Relaxed structures: CaSiF6

In CaSiF6, every Ca atom was replaced by Sr, Cd or Ba. Each began in the structure of CaSiF6, and the atoms and the lattice relaxed within its symmetry.

CaSiF6 (R-3), relaxed in vdW-DF3-opt1 (Quantum ESPRESSO):
{"group": "R-3", "cell": {"a": 5.048, "c": 13.835}, "sites": [["Ca", "3a", 0, 0, 0], ["F", "18f", 0.0051, 0.2781, 0.5714], ["Si", "3b", 0, 0, 0.5]]}

SrSiF6 (R-3), relaxed in r2SCAN (our DFT code):
{"group": "R-3", "cell": {"a": 5.161, "c": 14.249}, "sites": [["F", "18f", 0.0276, 0.2801, 0.4312], ["Si", "3b", 0, 0, 0.5], ["Sr", "3a", 0, 0, 0]]}

SrSiF6 (R-3), relaxed in PBEsol (our DFT code) (doubtful: it relaxed to a cell whose proportions differ from the given one's by over 8%):
{"group": "R-3", "cell": {"a": 5.594, "c": 14.151}, "sites": [["F", "18f", 0.0545, 0.271, 0.5693], ["Si", "3b", 0, 0, 0.5], ["Sr", "3a", 0, 0, 0]]}

SrSiF6 (R-3), relaxed in vdW-DF3-opt1 (Quantum ESPRESSO):
{"group": "R-3", "cell": {"a": 5.09, "c": 14.207}, "sites": [["F", "18f", 0.0385, 0.748, 0.4304], ["Si", "3b", 0, 0, 0.5], ["Sr", "3a", 0, 0, 0]]}

SrSiF6 (R-3), relaxed in r2SCAN+D3(BJ)-ATM (our DFT code):
{"group": "R-3", "cell": {"a": 5.095, "c": 14.181}, "sites": [["F", "18f", 0.0391, 0.7511, 0.4309], ["Si", "3b", 0, 0, 0.5], ["Sr", "3a", 0, 0, 0]]}

CdSiF6 (R-3), relaxed in vdW-DF3-opt1 (Quantum ESPRESSO):
{"group": "R-3", "cell": {"a": 4.941, "c": 13.664}, "sites": [["Cd", "3a", 0, 0, 0], ["F", "18f", 0.0126, 0.2883, 0.4279], ["Si", "3b", 0, 0, 0.5]]}

BaSiF6 (R-3), unstable to distortion according to a learned potential, relaxed in PBEsol (our DFT code):
{"group": "R-3", "cell": {"a": 5.232, "c": 14.357}, "sites": [["Ba", "3a", 0, 0, 0], ["F", "18f", 0.0382, 0.589, 0.0981], ["Si", "3b", 0, 0, 0.5]]}

BaSiF6 (R-3), unstable to distortion according to a learned potential, relaxed in vdW-DF3-opt1 (Quantum ESPRESSO):
{"group": "R-3", "cell": {"a": 5.124, "c": 14.066}, "sites": [["Ba", "3a", 0, 0, 0], ["F", "18f", 0.0225, 0.5407, 0.0964], ["Si", "3b", 0, 0, 0.5]]}

BaSiF6 (R-3), unstable to distortion according to a learned potential, relaxed in r2SCAN+D3(BJ)-ATM (our DFT code):
{"group": "R-3", "cell": {"a": 5.122, "c": 14.035}, "sites": [["Ba", "3a", 0, 0, 0], ["F", "18f", 0.0247, 0.4859, 0.0969], ["Si", "3b", 0, 0, 0.5]]}

SrSiF6 (R-3), held on the lattice of CaSiF6, relaxed in r2SCAN (our DFT code):
{"group": "R-3", "cell": {"a": 5.22, "c": 13.742}, "sites": [["F", "18f", 0.0319, 0.2796, 0.4292], ["Si", "3b", 0, 0, 0.5], ["Sr", "3a", 0, 0, 0]]}

SrSiF6 (R-3), held on the lattice of CaSiF6, relaxed in PBEsol (our DFT code):
{"group": "R-3", "cell": {"a": 5.421, "c": 13.635}, "sites": [["F", "18f", 0.004, 0.2585, 0.5716], ["Si", "3b", 0, 0, 0.5], ["Sr", "3a", 0, 0, 0]]}

SrSiF6 (R-3), held on the lattice of CaSiF6, relaxed in vdW-DF3-opt1 (Quantum ESPRESSO):
{"group": "R-3", "cell": {"a": 5.049, "c": 13.835}, "sites": [["F", "18f", 0.0351, 0.6139, 0.0956], ["Si", "3b", 0, 0, 0.5], ["Sr", "3a", 0, 0, 0]]}

SrSiF6 (R-3), held on the lattice of CaSiF6, relaxed in r2SCAN+D3(BJ)-ATM (our DFT code):
{"group": "R-3", "cell": {"a": 5.082, "c": 13.798}, "sites": [["F", "18f", 0.0402, 0.6164, 0.0961], ["Si", "3b", 0, 0, 0.5], ["Sr", "3a", 0, 0, 0]]}
